Relaxed structures from a DFT study of gaseous PtF3; name: platinum trifluoride

They can include metastable forms and fragments. An ion may have rearranged or come apart. Learned potentials proposed many of the starting structures.

The neutral form of PtF3 (3 F and 1 Pt atoms, doublet), relaxed in ωB97X-D3(BJ):
4
pbc="F F F"
Pt 0.299 0.164 0.263
F -1.002 -0.548 -0.883
F -0.881 0.222 1.697
F 1.584 0.162 -1.078

The cation of PtF3 (3 F and 1 Pt atoms, charge +1, triplet), relaxed in ωB97X-D3(BJ):
4
pbc="F F F"
Pt 0.242 0.126 0.208
F -1.039 -0.549 -0.894
F -0.764 0.246 1.677
F 1.562 0.176 -0.991

The anion of PtF3 (3 F and 1 Pt atoms, charge -1, singlet), relaxed in ωB97X-D3(BJ):
4
pbc="F F F"
Pt 0.191 0.312 0.168
F -0.718 -1.171 -0.628
F -1.05 0.464 1.692
F 1.577 0.395 -1.231
